Relaxed crystal structures

MnO (Pmmn), relaxed in r2SCAN+U:
{"group": "Pmmn", "origin": 2, "cell": {"a": 10.691, "b": 3.464, "c": 4.592}, "sites": [["Mn", "4f", 0.0955, 0.25, 0.121], ["Mn", "2b", 0.25, 0.75, 0.6098], ["O", "4f", 0.9031, 0.25, 0.1304], ["O", "2a", 0.25, 0.25, 0.3712]]}

La2Mn7O10 (I-4m2), relaxed in r2SCAN+U:
{"group": "I-4m2", "cell": {"a": 3.471, "c": 43.803}, "sites": [["La", "4e", 0, 0, 0.2146], ["Mn", "2a", 0, 0, 0], ["Mn", "4e", 0, 0, 0.5501], ["Mn", "4e", 0, 0, 0.1003], ["Mn", "4e", 0, 0, 0.6501], ["O", "4f", 0, 0.5, 0.0251], ["O", "4f", 0, 0.5, 0.5752], ["O", "4f", 0, 0.5, 0.1252], ["O", "4f", 0, 0.5, 0.6754], ["O", "4e", 0, 0, 0.271]]}

MnO (Fm-3m), relaxed in PBE0:
{"group": "Fm-3m", "cell": {"a": 4.429}, "sites": [["Mn", "4a", 0, 0, 0], ["O", "4b", 0.5, 0.5, 0.5]]}

La2Mn7O10 (I-4m2), relaxed in r2SCAN+U:
{"group": "I-4m2", "cell": {"a": 3.773, "c": 37.297}, "sites": [["La", "4e", 0, 0, 0.2136], ["Mn", "2a", 0, 0, 0], ["Mn", "4e", 0, 0, 0.5487], ["Mn", "4e", 0, 0, 0.098], ["Mn", "4e", 0, 0, 0.6444], ["O", "4f", 0, 0.5, 0.0243], ["O", "4f", 0, 0.5, 0.5733], ["O", "4f", 0, 0.5, 0.1216], ["O", "4f", 0, 0.5, 0.6692], ["O", "2c", 0, 0.5, 0.25], ["O", "2d", 0, 0.5, 0.75]]}

La2Mn7O10 (P-1), relaxed in r2SCAN+U:
{"group": "P-1", "cell": {"a": 7.252, "b": 8.839, "c": 9.139, "alpha": 118.9, "beta": 91.19, "gamma": 90.71}, "sites": [["La", "2i", 0.2209, 0.2119, 0.4172], ["La", "2i", 0.2289, 0.7083, 0.4113], ["Mn", "1a", 0, 0, 0], ["Mn", "1c", 0, 0.5, 0], ["Mn", "2i", 0.1031, 0.1262, 0.7569], ["Mn", "2i", 0.1037, 0.6299, 0.7579], ["Mn", "2i", 0.3177, 0.3008, 0.1054], ["Mn", "2i", 0.3179, 0.8109, 0.1071], ["Mn", "2i", 0.3812, 0.4221, 0.8474], ["Mn", "2i", 0.391, 0.9095, 0.8225], ["O", "2i", 0.0006, 0.741, 0.0005], ["O", "2i", 0.1028, 0.8629, 0.7269], ["O", "2i", 0.1181, 0.3591, 0.7185], ["O", "2i", 0.1674, 0.4212, 0.3366], ["O", "2i", 0.1676, 0.9206, 0.3377], ["O", "2i", 0.2969, 0.0463, 0.0885], ["O", "2i", 0.312, 0.5556, 0.1074], ["O", "2i", 0.382, 0.1773, 0.8407], ["O", "2i", 0.3822, 0.6621, 0.8422], ["O", "2i", 0.4768, 0.7882, 0.5781]]}
